Relaxed structures: F-43m ZnS(110) on I-42d ZnSnP2(100)

3 cells of ZnS(110) on 1 of ZnSnP2(100), with [001] along [010]; the film is strained by +4.8% and −0.9% in the plane and −1.8% along its normal. The learned potential PET-MAD placed the film on the substrate, for up to three pairs of terminations. DFT then relaxed up to 6 Å on each side of the interface, with the rest of the substrate held and the rest of the film rigid, and the same atoms of each slab alone.

The interface (32 P, 30 S, 16 Sn and 46 Zn atoms), relaxed in r2SCAN+rVV10:
124
Lattice="5.6306 0 0 0 11.2849 0 0 0 56" pbc="T T F"
P 1.908 7.796 7.639
P 3.415 9.414 7.61
Sn 2.365 0.152 9.024
Sn 5.529 8.641 9.062
Zn 2.511 6.189 9.236
Zn 0.534 2.205 9.503
P 1.469 4.253 10.254
P 4.263 1.264 10.439
P 4.208 7.052 10.53
P 1.33 9.898 10.73
Sn 2.878 2.81 11.867
Sn 0.032 5.601 11.909
Zn 2.808 8.47 11.888
Zn 5.595 11.284 11.956
P 4.223 9.874 13.191
P 1.285 1.411 13.314
P 1.531 7.053 13.314
P 4.223 4.232 13.437
Sn 2.815 0 14.722
Zn 0 2.821 14.722
Zn 2.815 5.642 14.722
Sn 0 8.464 14.722
P 1.408 4.232 16.006
P 4.346 1.411 16.13
P 4.1 7.053 16.13
P 1.408 9.874 16.253
Zn 0 0 17.537
Sn 2.815 2.821 17.537
Sn 0 5.642 17.537
Zn 2.815 8.464 17.537
P 4.223 9.874 18.822
P 1.285 1.411 18.945
P 1.531 7.053 18.945
P 4.223 4.232 19.068
Sn 2.815 0 20.353
Zn 0 2.821 20.353
Zn 2.815 5.642 20.353
Sn 0 8.464 20.353
P 1.408 4.232 21.637
P 4.346 1.411 21.76
P 4.1 7.053 21.76
P 1.408 9.874 21.883
Zn 0 0 23.168
Sn 2.815 2.821 23.168
Sn 0 5.642 23.168
Zn 2.815 8.464 23.168
P 4.223 9.874 24.452
P 1.222 1.441 24.566
P 1.49 7.125 24.589
P 4.2 4.281 24.693
Sn 2.724 11.232 25.908
Zn 0.007 2.926 25.988
Zn 2.837 5.753 25.96
Sn 5.555 8.446 26.074
P 4.213 1.407 27.19
P 1.408 4.423 27.183
P 4.129 6.981 27.561
P 1.408 9.847 27.641
Zn 0.162 0.333 28.442
Sn 2.82 2.931 28.616
Zn 2.85 8.399 28.89
Sn 0.23 5.721 29.047
P 0.73 2.056 29.824
P 4.808 3.573 30.07
S 2.798 8.423 31.245
Zn 1.371 6.53 31.403
S 3.181 0.841 31.567
S 2.69 4.698 31.644
Zn 1.69 2.618 31.883
Zn 1.844 10.401 31.945
Zn 4.245 4.664 33.329
S 0.008 6.559 33.301
Zn 4.276 8.399 33.26
S 0.094 10.257 33.379
Zn 4.398 0.909 33.48
S 0.066 2.804 33.522
Zn 1.444 6.539 35.196
S 2.893 8.412 35.17
S 2.879 0.883 35.278
Zn 1.527 2.805 35.311
S 2.884 4.691 35.272
Zn 1.495 10.28 35.282
Zn 4.296 0.899 37.113
S 0.062 2.78 37.112
Zn 4.296 4.66 37.113
S 0.062 6.541 37.112
Zn 4.296 8.422 37.113
S 0.062 10.303 37.112
S 2.877 0.899 38.976
Zn 1.481 2.78 38.977
S 2.877 4.66 38.976
Zn 1.481 6.541 38.977
S 2.877 8.422 38.976
Zn 1.481 10.303 38.977
Zn 4.296 0.899 40.841
S 0.062 2.78 40.84
Zn 4.296 4.66 40.841
S 0.062 6.541 40.84
Zn 4.296 8.422 40.841
S 0.062 10.303 40.84
S 2.877 0.899 42.704
Zn 1.481 2.78 42.705
S 2.877 4.66 42.704
Zn 1.481 6.541 42.705
S 2.877 8.422 42.704
Zn 1.481 10.303 42.705
Zn 4.305 0.905 44.539
Zn 4.305 4.667 44.539
Zn 4.305 8.428 44.539
S 0.08 2.786 44.581
S 0.08 6.548 44.581
S 0.08 10.309 44.581
S 2.878 0.91 46.417
S 2.878 4.672 46.417
S 2.878 8.434 46.417
Zn 1.478 2.791 46.509
Zn 1.478 6.553 46.509
Zn 1.478 10.315 46.509
Zn 4.676 0.915 47.821
Zn 4.676 4.677 47.821
Zn 4.676 8.438 47.821
S 0.13 2.795 48.385
S 0.13 6.556 48.385
S 0.13 10.318 48.385

The strained slab of F-43m ZnS(110) alone (30 S and 30 Zn atoms), relaxed in r2SCAN+rVV10:
60
Lattice="5.6306 0 0 0 11.2849 0 0 0 30.24" pbc="T T F"
S 2.944 0.912 6.644
S 2.943 4.673 6.644
S 2.944 8.435 6.644
Zn 1.859 2.793 7.209
Zn 1.857 6.555 7.208
Zn 1.858 10.316 7.209
Zn 4.292 0.909 8.518
Zn 4.291 4.669 8.518
Zn 4.291 8.432 8.518
S 0.061 2.789 8.612
S 0.059 6.55 8.612
S 0.06 10.312 8.612
S 2.894 0.903 10.449
S 2.893 4.664 10.449
S 2.894 8.426 10.449
Zn 1.489 2.783 10.488
Zn 1.488 6.545 10.487
Zn 1.488 10.307 10.487
Zn 4.293 0.896 12.324
S 0.059 2.777 12.323
Zn 4.293 4.658 12.324
S 0.059 6.539 12.323
Zn 4.293 8.419 12.324
S 0.059 10.3 12.323
S 2.874 0.896 14.188
Zn 1.478 2.777 14.188
S 2.874 4.658 14.188
Zn 1.478 6.538 14.188
S 2.874 8.419 14.188
Zn 1.478 10.3 14.188
Zn 4.293 0.896 16.052
S 0.059 2.777 16.051
Zn 4.293 4.658 16.052
S 0.059 6.539 16.051
Zn 4.293 8.419 16.052
S 0.059 10.3 16.051
S 2.874 0.896 17.915
Zn 1.478 2.777 17.916
S 2.874 4.658 17.915
Zn 1.478 6.538 17.916
S 2.874 8.419 17.915
Zn 1.478 10.3 17.916
Zn 4.302 0.902 19.75
Zn 4.302 4.664 19.75
Zn 4.302 8.426 19.75
S 0.077 2.784 19.792
S 0.077 6.545 19.792
S 0.077 10.307 19.792
S 2.875 0.908 21.628
S 2.875 4.669 21.628
S 2.875 8.431 21.628
Zn 1.475 2.789 21.72
Zn 1.475 6.55 21.72
Zn 1.475 10.312 21.72
Zn 4.673 0.912 23.032
Zn 4.673 4.674 23.032
Zn 4.673 8.435 23.032
S 0.127 2.792 23.596
S 0.127 6.554 23.596
S 0.127 10.315 23.596
